Relaxed crystal structures

Cu2MgO4 (P2/m), relaxed in r2SCAN+U:
{"group": "P2/m", "cell": {"a": 7.648, "b": 2.726, "c": 5.983, "beta": 135.9}, "sites": [["Cu", "1a", 0, 0, 0], ["Cu", "1e", 0.5, 0.5, 0], ["Mg", "1f", 0, 0.5, 0.5], ["O", "2m", 0.292, 0, 0.7096], ["O", "2n", 1.1062, 0.5, 0.9186]]}

KCuO2 (Immm), relaxed in r2SCAN+U:
{"group": "Immm", "cell": {"a": 4.384, "b": 11.658, "c": 5.4}, "sites": [["Cu", "2a", 0, 0, 0], ["Cu", "2c", 0.5, 0.5, 0], ["K", "4h", 0, 0.3002, 0.5], ["O", "8l", 0, 0.1051, 0.2482]]}
